Relaxed surfaces of TiN (Fm-3m)

Miller indices refer to the conventional cell with roughly a = 4.2 Å. A slab's termination, or an adsorbate's site, needn't be the most stable one. Unless it was free, the lattice is the bulk crystal's, which may come from another functional.

A (100) slab (5 N and 5 Ti atoms), relaxed in r2SCAN:
10
Lattice="2.9928 0 0 0 2.9928 0 0 0 23.1648" pbc="T T F"
N 1.496 1.496 7.295
Ti 0 0 7.464
N 0 0 9.467
Ti 1.496 1.496 9.46
Ti 0 0 11.582
N 1.496 1.496 11.582
N 0 0 13.698
Ti 1.496 1.496 13.705
Ti 0 0 15.701
N 1.496 1.496 15.87

A (100) slab with CO added as an adsorbate (1 C, 25 N, 1 O and 25 Ti atoms), relaxed in r2SCAN with the first 30 atoms held:
52
Lattice="2.9928 5.9855 0 -5.9855 2.9928 0 0 0 23.1648" pbc="T T F"
N -1.496 1.496 6.045
N -4.489 4.489 6.045
N -1.496 4.489 6.045
N 1.496 4.489 6.045
N -1.496 7.482 6.045
Ti 0 0 6.214
Ti -2.993 2.993 6.214
Ti 0 2.993 6.214
Ti -2.993 5.986 6.214
Ti 0 5.986 6.214
N 0 0 8.217
Ti -1.496 1.496 8.21
N -2.993 2.993 8.217
N 0 2.993 8.217
Ti -4.489 4.489 8.21
Ti -1.496 4.489 8.21
Ti 1.496 4.489 8.21
N -2.993 5.986 8.217
N 0 5.986 8.217
Ti -1.496 7.482 8.21
Ti 0 0 10.332
N -1.496 1.496 10.332
Ti -2.993 2.993 10.332
Ti 0 2.993 10.332
N -4.489 4.489 10.332
N -1.496 4.489 10.332
N 1.496 4.489 10.332
Ti -2.993 5.986 10.332
Ti 0 5.986 10.332
N -1.496 7.482 10.332
N -2.992 2.993 12.426
Ti 1.497 4.49 12.445
Ti -1.513 1.53 12.46
N 0.007 2.992 12.451
Ti -4.472 4.456 12.46
Ti -1.53 4.473 12.46
N -2.991 5.992 12.451
N -0.001 5.98 12.451
N 2.987 5.987 12.451
Ti -1.462 7.499 12.46
Ti 0.017 2.991 14.447
Ti -2.989 6.002 14.447
Ti -0.001 5.971 14.447
Ti 2.979 5.988 14.447
N -1.473 1.474 14.596
Ti -2.992 2.993 14.56
N -4.509 4.512 14.596
N -1.472 4.511 14.595
N 1.497 4.49 14.612
N -1.518 7.461 14.596
C -2.993 2.991 16.709
O -2.994 2.989 17.85
